Relaxed structures: amorphous As28Te65Se7

A learned potential made each cell by melting and quenching, and DFT then relaxed it at 0 K.

A cell of the glass, with its volume free (28 As, 7 Se and 65 Te atoms), relaxed in r2SCAN+rVV10:
100
Lattice="15.0012 0 0 0 15.0012 0 0 0 15.0012" pbc="T T T"
Te 12.242 10.725 0.018
As 4.039 13.607 0.003
Te 0.102 4.584 0.11
Te 7.081 6.531 0.062
As 3.689 6.543 0.267
As 11.344 14.768 0.291
Te 10.925 3.118 0.522
As 5.218 10.103 0.592
Te 8.671 10.293 0.716
As 13.715 14.239 0.83
Se 6.714 2.856 0.984
As 7.613 14.456 1.547
Te 4.268 3.466 1.579
Te 0.895 11.184 1.66
Te 13.312 8.096 1.91
As 4.163 11.987 1.907
As 13.425 12.035 1.938
Te 10.062 5.344 1.985
Te 1.669 5.86 1.973
Te 10.025 13.611 2.243
Te 7.487 7.561 2.628
As 7.123 1.504 2.936
Te 1.161 2 3.108
Te 13.978 0.294 3.225
Te 6.279 12.905 3.216
Te 3.502 0.345 3.544
Te 12.309 5.939 3.491
Te 3.502 8.415 3.457
Te 9.508 2.257 3.763
Te 10.375 10.013 3.907
Te 6.26 5.427 4.175
As 1.159 8.645 4.655
As 14.217 11.682 4.899
Te 2.317 13.274 4.907
As 5.398 9.026 5.129
Te 12.792 9.422 5.097
Te 3.726 4.024 5.435
Te 0.508 6.163 5.381
As 9.293 11.758 5.584
Te 8.953 0.326 5.708
Te 12.504 13.47 5.845
Te 12.092 3.569 5.912
As 9.77 4.902 5.969
Te 0.319 1.515 6.135
As 6.19 6.985 6.33
As 7.362 2.378 6.354
As 5.419 14.449 6.648
As 4.091 10.208 6.874
As 2.854 2.046 6.975
As 1.854 9.121 6.991
As 11.226 11.564 7.097
Te 0.451 11.367 7.232
Te 10.489 7.075 7.327
Te 7.595 10.595 7.302
Te 3.954 6.222 7.495
Te 3.094 13.645 7.597
Se 8.707 3.751 7.805
Te 14.27 6.705 7.853
Te 7.072 13.232 8.298
Te 6.018 1.325 8.409
Te 14.859 0.19 8.633
Te 12.982 3.672 8.551
Se 2.131 3.506 8.734
Te 4.77 8.779 8.96
Te 13.05 9.624 9.077
Te 12.239 1.063 9.21
As 10.491 12.595 9.223
Te 9.21 10.27 9.731
Te 10.587 5.805 9.762
Te 5.534 4.602 10.099
Te 0.904 6.601 10.11
Se 12.646 11.963 10.109
As 1.491 1.818 10.317
Te 1.682 9.508 10.6
Te 8.376 6.991 10.999
Te 2.706 12.34 11.012
As 12.873 8.478 11.441
Te 5.207 11.367 11.471
Te 9.969 2.504 11.566
Te 14.696 3.219 11.578
Se 8.186 14.32 11.565
Se 4.732 0.361 11.784
Te 4.884 6.599 11.848
Se 10.864 9.774 12.119
Te 7.391 3.34 12.198
Te 3.692 2.623 12.563
Te 14.706 10.048 12.572
As 6.844 0.688 12.892
Te 11.373 4.397 13.098
Te 2.454 5.612 13.113
As 9.71 7.828 13.079
Te 14.725 0.961 13.216
Te 11.501 12.927 13.401
Te 8.415 12.36 13.674
As 7.579 8.853 13.851
As 5.615 11.977 13.961
Te 1.777 12.363 14.244
Te 3.198 8.998 14.353
Te 13.345 6.74 14.508
Te 2.197 1.912 14.819

A cell of the glass, with its volume free (28 As, 7 Se and 65 Te atoms), relaxed in r2SCAN+rVV10:
100
Lattice="14.9648 0 0 0 14.9648 0 0 0 14.9648" pbc="T T T"
Se 2.645 7.125 0.077
Te 12.98 9.417 0.091
Te 7.462 1.364 0.266
Te 12.418 4.298 0.41
As 12.056 11.853 0.614
Te 10.578 8.149 0.688
Te 1.617 10.7 0.717
As 9.919 4.899 0.981
Te 4.172 0.748 1.129
As 3.823 5.223 1.122
As 14.092 13.189 1.124
Te 4.311 10.44 1.188
Se 0.668 4.731 1.293
Te 12.196 0.097 1.379
Se 5.807 6.602 1.402
Te 8.153 13.219 1.554
As 13.743 6.097 1.866
Te 9.318 2.488 1.97
Te 1.597 0.394 2.079
Te 7.986 10.595 2.563
Te 0.291 9.239 2.726
Te 5.138 2.777 2.884
As 2.223 5.536 3.005
Te 11.882 11.421 3.208
Te 10.714 8.074 3.499
Te 4.615 12.713 3.573
As 1.988 13.169 3.568
As 11.299 13.984 3.638
Te 13.92 2.597 3.897
Te 10.729 5.422 4.212
Te 2.838 3.33 4.273
Te 7.682 5.151 4.359
Te 2.453 9.473 4.437
Te 13.709 5.281 4.486
Se 13.278 13.986 5.039
Te 7.363 11.411 5.063
Te 11.098 2.053 5.154
Te 7.486 7.79 5.187
Te 4.738 7.399 5.691
As 2.108 14.292 5.781
Te 4.742 14.62 5.78
Te 1.575 7.251 5.972
Te 8.418 1.46 6.105
Te 10.627 10.745 6.218
As 13.248 10.639 6.432
As 14.662 1.685 6.493
As 5.498 3.556 6.596
As 12.468 0.502 6.828
As 7.98 3.919 6.785
As 1.784 12.074 6.912
Te 4.317 11.786 7.576
Te 13.114 8.331 7.7
Se 14.225 3.627 7.815
Te 8.903 13.082 7.81
Te 1.787 4.436 7.892
Te 4.822 5.7 8.019
Te 11.347 5.202 8.146
Se 4.853 1.855 8.173
Te 0.869 8.652 8.356
Te 13.236 12.359 8.495
Se 9.028 8.312 8.816
Te 4.061 9.291 8.909
Te 0.854 0.482 9.086
As 0.827 12.805 9.114
As 10.744 10.016 9.227
As 7.457 14.847 9.223
Te 10.654 2.708 9.258
As 10.046 6.504 10.006
As 9.142 11.743 10.053
Te 7.995 4.817 10.203
Te 4.381 3.461 10.346
Te 1.167 5.887 10.321
Te 5.475 13.376 10.341
As 13.653 0.626 10.813
As 12.69 2.914 10.987
As 6.616 6.934 10.959
Te 11.046 13.191 11.134
Te 9.214 0.358 11.223
Te 0.556 10.216 11.235
Te 3.428 10.027 11.518
Te 12.559 7.2 11.594
Te 11.472 9.73 11.835
Te 6.726 10.074 11.765
Te 6.306 2.107 11.972
As 2.382 0.83 12.191
Te 4.808 5.734 12.432
Te 0.648 4.019 12.451
Te 0.189 7.782 12.616
As 14.909 1.007 12.92
Te 11.707 1.649 13.048
Te 8.103 7.764 12.972
Te 5.728 13.796 13.1
Te 8.998 4.715 13.374
Te 2.716 13.496 13.444
Te 14.63 13.321 13.519
As 6.515 3.864 13.915
Te 2.741 2.792 14.002
As 6.672 11.427 13.971
Te 9.174 12.263 14.124
As 4.854 7.983 14.617

A cell of the glass, with its volume free (28 As, 7 Se and 65 Te atoms), relaxed in r2SCAN+rVV10:
100
Lattice="15.0353 0 0 0 15.0353 0 0 0 15.0353" pbc="T T T"
As 11.803 4.119 0.005
Se 6.685 13.856 0.482
As 4.394 14.881 0.5
Te 1.985 7.874 0.723
Se 5.385 1.985 0.852
Se 10.778 2.188 1.028
Te 14.082 6.8 0.994
As 7.658 6.526 1.128
As 11.053 10.043 1.227
As 8.573 10.221 1.287
As 5.181 6.913 1.4
Se 13.806 0.617 1.585
As 7.433 0.832 1.59
Te 5.282 11.132 1.59
Te 1.513 3.733 1.781
Te 10.924 7.472 1.865
Te 1.909 11.997 2.533
Se 8.519 12.154 2.718
As 8.383 8.232 2.805
Te 9.115 3.916 3.226
Te 5.385 8.929 3.241
Te 10.395 0.135 3.484
Te 0.519 0.382 3.566
Te 12.819 3.449 3.589
Te 4.257 12.717 3.802
Te 1.308 5.787 4.139
Te 12.714 7.57 4.295
Te 0.666 10.127 4.302
As 10.09 11.628 4.46
Te 6.405 1.321 4.727
As 10.74 2.452 4.815
Te 4.741 4.568 4.77
As 14.576 2.276 5.189
As 2.237 3.617 5.294
Te 7.889 5.182 5.374
As 10.444 7.256 5.587
Te 13.687 13.355 5.553
As 9.85 13.817 5.618
Te 8.194 10.421 5.829
Te 7.144 13.965 5.882
Te 2.486 14.381 5.896
Te 3.713 7.419 6.007
Te 2.489 10.055 6.321
As 6.274 3.306 6.47
Te 12.909 0.764 6.626
Te 14.57 7.087 6.66
Te 10.86 5.155 7.086
Te 6.169 8.029 7.221
Te 10.132 9.146 7.388
Te 13.679 4.648 7.63
As 3.731 0.68 7.829
Te 9.115 1.653 7.76
Te 1.985 4.265 7.786
Te 12.228 12.288 7.757
As 1.488 1.68 8.436
Te 4.744 11.973 8.436
As 14.195 10.673 8.461
Te 0.869 13.521 8.572
Te 13.054 8.297 8.808
As 7.405 0.183 9.133
Te 8.649 12.833 9.301
Te 10.948 2.857 9.463
As 3.312 13.915 9.512
Te 2.083 8.211 9.579
As 6.025 7.547 9.849
Te 5.078 4.358 9.901
Te 12.795 0.81 10.2
Te 7.781 5.622 10.219
Te 10.017 7.587 10.844
Te 7.544 9.465 10.882
As 14.053 10.888 10.926
Te 1.68 2.027 11.043
Te 5.024 10.854 10.969
Te 1.599 10.34 11.234
Te 14.848 13.406 11.205
Te 4.572 1.896 11.335
Te 1.703 6.131 11.343
Te 10.492 13.02 11.333
Te 7.686 1.159 11.528
Te 6.369 13.515 11.812
Te 12.942 5.082 11.906
As 4.26 6.032 11.904
Te 12.066 1.109 12.84
Te 3.96 14.36 12.93
Te 10.114 4.401 12.97
As 10.047 7.096 13.425
Te 9.067 11.797 13.435
As 13.58 3.166 13.58
Te 13.792 8.178 13.675
As 11.183 10.18 13.785
Se 7.735 7.542 13.957
Te 4.081 4.601 14.115
Te 12.734 12.27 14.205
Se 7.89 3.581 14.266
Te 4.492 8.42 14.444
As 8.925 1.465 14.647
Te 2.096 1.833 14.627
As 1.578 5.461 14.756
Te 14.9 10.556 14.766
Te 0.345 14.63 14.953

A cell of the glass, with its volume free (28 As, 7 Se and 65 Te atoms), relaxed in r2SCAN+rVV10:
100
Lattice="15.0917 0 0 0 15.0917 0 0 0 15.0917" pbc="T T T"
Se 6.068 1.502 0
As 10.714 10.391 0.157
As 4.547 3.239 0.668
As 12.091 12.322 0.83
Te 7.529 8.603 1.1
Te 1.563 9.012 1.335
Te 1.257 4.142 1.65
Te 3.228 11.181 1.59
Te 9.914 13.499 1.729
As 13.752 4.476 2.028
Te 7.157 5.319 2.046
Te 7.499 1.407 2.232
Te 11.055 7.018 2.572
As 10.625 9.619 2.58
As 13.683 6.879 2.734
Te 1.319 12.804 2.894
Te 12.62 0.689 2.967
Te 12.975 10.764 3.038
Te 6.805 13.757 3.012
Te 4.522 6.395 3.111
Te 11.613 3.171 3.747
Te 1.945 7.849 3.836
Te 5.831 10.847 4.044
Te 4.718 0.24 4.081
Te 14.873 0.253 4.523
As 7.744 7.758 4.746
Te 11.148 12.978 4.655
Te 9.186 2.132 4.891
As 5.304 7.879 5.124
Te 2.835 13.573 5.059
Te 14.417 3.666 5.183
As 13.995 6.372 5.201
As 8.077 10.186 5.192
Te 5.457 3.962 5.547
Te 13.639 9.292 5.58
As 11.59 5.988 5.808
Te 9.98 15.015 6.315
Te 11.126 8.478 6.551
Te 1.687 9.65 6.733
Te 1.743 3.759 6.805
Te 2.429 6.539 6.809
As 5.209 6.132 6.987
As 13.54 12.298 6.981
As 4.017 11.274 7.068
Te 6.733 12.703 7.098
Te 8.312 7.03 7.166
Te 14.06 14.942 7.196
Te 10.903 12.036 7.367
As 6.187 2.318 7.492
Te 3.955 0.809 7.711
Te 7.634 10.03 7.87
Se 11.959 2.908 8.251
Te 12.154 5.47 8.33
Te 4.912 9.255 8.536
Se 2.656 12.641 8.627
Te 9.504 2.416 8.754
As 0.308 4.209 9.054
As 1.302 10.691 9.153
Se 14.081 11.38 9.18
Te 6.045 4.044 9.455
Te 0.754 6.784 9.507
Te 7.274 14.073 9.484
As 9.094 5.88 10.098
As 13.286 14.816 10.162
Te 3.015 1.036 10.306
Te 2.409 3.711 10.551
Te 10.796 11.757 10.595
Te 10.584 7.943 10.777
As 10.964 14.326 10.896
Te 6.939 7.159 11.087
Te 7.856 11.982 11.147
Te 13.236 2.093 11.306
Te 6.75 2.215 11.391
As 9.389 2.353 11.4
Te 4.798 11.895 11.546
Te 14.224 6.067 11.724
Te 14.948 13.527 11.762
Se 9.933 4.612 11.988
Te 1.138 9.926 12.24
Te 3.2 6.682 12.32
As 8.596 8.794 12.302
As 0.935 0.51 12.972
Te 4.876 9.748 13.325
As 11.626 13.87 13.257
Te 4.896 14.013 13.385
As 0.961 6.283 13.633
As 12.691 1.019 13.661
Se 3.255 2.982 13.73
As 0.999 3.81 14.144
Te 12.503 8.85 14.125
Te 14.616 10.7 14.236
Te 9.346 14.712 14.21
Te 9.344 7.359 14.379
Te 2.377 13.89 14.423
Te 12.674 4.752 14.714
As 6.023 4.975 14.794
Te 10.945 2.515 14.901
Te 6.95 10.946 14.876
Se 14.646 0.701 15.005
Te 4.17 6.888 14.956

A cell of the glass, with its volume free (28 As, 7 Se and 65 Te atoms), relaxed in r2SCAN+rVV10:
100
Lattice="14.9523 0 0 0 14.9523 0 0 0 14.9523" pbc="T T T"
Te 1.418 2.191 0.254
Te 5.497 3.884 0.504
As 10.269 9.953 0.458
Te 12.923 11.817 0.497
Te 13.767 5.107 0.62
Se 8.667 8.125 0.743
Te 2.825 5.225 0.753
As 7.254 0.088 1.281
Te 1.685 12.997 1.442
Te 13.89 9.367 1.546
Se 4.86 0.409 1.639
Te 13.774 2.459 1.841
As 4.285 13.037 1.986
Te 9.578 3.172 2.082
Te 5.239 9.558 2.083
Te 2.343 7.836 2.364
Te 11.19 12.428 2.607
Te 7.545 11.1 2.672
As 11.399 6.414 2.755
As 13.897 6.606 2.77
Te 8.503 1.021 3.523
Te 5.829 3.735 3.572
As 3.215 4.203 3.59
Te 12.413 14.661 3.634
Te 1.968 0.587 3.928
Te 2.045 10.212 3.945
Se 10.924 8.439 4.053
Te 14.214 10.135 4.173
Te 11.042 4.29 4.288
As 8.568 7.898 4.349
Te 0.051 4.875 4.435
As 2.421 6.336 4.622
Te 5.414 7.239 4.763
As 7.994 10.193 5.113
Te 5.825 13.661 5.327
As 3.114 13.622 5.38
As 14.074 13.583 5.354
As 5.531 9.795 5.52
Te 2.411 2.752 5.667
Se 12.662 6.853 6.399
Te 5.749 3.579 6.509
Te 13.752 0.972 6.556
Te 10.208 13.496 6.593
Te 8.784 6.825 6.734
Te 8.421 2.972 7.038
Te 12.571 12.076 6.987
As 11.138 0.955 7.072
As 5.492 6.181 7.256
Te 2.139 8.452 7.343
Te 0.954 11.246 7.3
As 10.892 8.195 7.455
Te 2.602 14.793 7.636
Te 2.994 5.597 7.765
Te 6.444 14.86 7.769
As 14.189 6.177 8.098
Te 5.494 9.448 8.159
Te 8.042 10.514 8.732
Te 12.988 4.048 9.152
Te 4.555 13.374 9.186
Te 0.449 2.7 9.344
Se 11.204 0.776 9.492
Te 4.134 2.529 9.688
As 8.406 3.275 9.687
Te 10.887 7.083 9.834
As 0.226 11.351 9.805
As 9.656 13.939 9.908
Te 7.227 5.583 10.026
Te 13.535 7.938 9.957
Te 2.118 8.319 10.155
Te 0.302 14.012 10.176
Te 11.226 11.716 10.308
As 2.53 10.896 10.532
Te 6.561 1.608 10.742
As 8.106 8.868 10.827
Te 6.776 12.446 11.184
Te 1.125 4.528 11.4
As 3.644 4.019 11.788
As 9.776 10.398 12.023
Te 5.936 9.725 12.076
Te 9.364 0.354 12.229
Te 13.368 13.882 12.193
Te 13.547 1.703 12.512
As 6.79 4.804 12.547
Te 2.708 14.497 12.483
Te 14.344 10.017 12.935
Te 1.997 10.904 13.118
Se 5.769 13.825 13.152
As 11.217 8.864 13.306
As 9.068 7.514 13.436
Te 9.296 4.894 13.458
Te 2.755 7.068 13.531
Te 3.924 2.01 13.64
Te 5.824 7.08 13.554
Te 14.701 7.232 13.655
As 8.7 11.448 14.039
Te 10.149 13.646 14.316
As 0.923 14.634 14.431
Te 11.883 1.906 14.728
Se 7.597 2.038 14.913
Te 5.252 11.68 14.871

A cell of the glass, with its volume free (28 As, 7 Se and 65 Te atoms), relaxed in r2SCAN+rVV10:
100
Lattice="15.0157 0 0 0 15.0157 0 0 0 15.0157" pbc="T T T"
As 8.853 9.203 0.035
As 13.678 14.863 0.037
Te 7.279 4.972 0.154
Te 2.978 4.235 0.417
Te 11.192 6.687 0.498
Te 13.957 3.076 0.934
As 9.043 14.505 1.034
Te 6.642 7.921 1.124
Te 1.13 14.782 1.126
Se 10.63 1.319 1.267
Te 5.429 1.752 1.445
Te 13.735 9.362 1.662
As 5.266 4.336 1.858
Te 10.208 4.663 2.064
As 12.445 0.002 2.219
Te 10.885 12.849 2.215
As 9.716 9.793 2.324
Te 0.146 7.13 2.648
As 11.582 8.166 2.643
Te 5.22 11.304 2.641
As 2.343 8.564 2.875
Te 0.545 1.713 2.985
Te 1.18 11.959 2.971
As 3.536 13.255 3.031
Te 12.735 4.216 3.227
Te 7.623 14.813 3.259
Te 8.013 8.229 3.587
As 2.132 4.743 3.863
Te 3.724 6.789 4.269
Te 8.303 2.748 4.39
Te 3.86 2.786 4.357
Se 1.764 10.072 4.664
Te 12.348 10.838 5.003
As 9.574 14.339 5.013
Te 14.31 13.246 5.35
Te 1.523 0.159 5.466
As 3.371 13.293 5.49
Te 9.014 5.231 5.744
Te 12.373 1.931 5.791
Te 8.527 12.093 5.861
Te 5.516 14.784 5.963
Te 12.175 5.712 6.114
As 4.963 10.311 6.09
Te 1.193 4.074 6.31
Te 5.39 4.107 6.393
Te 8.614 1.147 6.706
Te 6.379 8.213 6.773
Te 14.785 6.322 7.044
As 10.822 11.457 7.01
Te 10.27 8.856 7.17
Te 12.533 14.498 7.247
As 12.118 3.686 7.767
Se 2.985 6.94 8.002
As 3.536 4.572 8.172
Te 3.364 10.586 8.229
Te 9.495 4.225 8.289
Te 12.992 9.075 8.313
Te 6.012 11.468 8.268
Te 0.176 1.038 8.731
Te 5.385 14.23 8.674
As 4.989 7.747 8.995
Te 6.016 5.314 9.322
Te 8.559 14.228 9.556
Te 2.714 1.396 9.662
Te 9.649 7.366 9.779
As 12.756 7.226 10.116
Te 0.364 8.183 10.167
Te 0.094 12.127 10.247
Te 5.966 2.057 10.393
Te 11.254 14.489 10.51
As 14.349 14.627 10.836
Te 2.754 12.384 10.95
Te 9.102 9.756 11.162
As 2.266 3.417 11.282
Te 13.499 2.942 11.467
Te 9.675 3.342 11.619
Te 11.725 10.715 11.584
As 7.623 0.475 11.754
Se 5.329 10.293 11.902
As 2.955 9.968 12.119
Se 6.325 13.456 12.064
Te 9.395 5.956 12.404
Te 3.725 6.708 12.39
As 12.373 8.279 12.389
Se 0.989 0.008 12.5
Te 4.448 2.826 12.712
As 14.812 8.677 12.718
Te 6.135 7.925 12.767
As 0.621 2.38 12.906
Te 10.986 0.135 13.211
As 11.615 2.735 13.313
Te 0.235 6.201 13.606
Te 4.757 13.751 14.125
Se 8.149 11.391 14.534
Te 11.167 11.675 14.47
Te 7.491 2.047 14.569
Te 13.933 12.271 14.566
Te 2.595 10.36 14.698
As 2.52 6.791 14.77
As 5.121 11.259 14.992
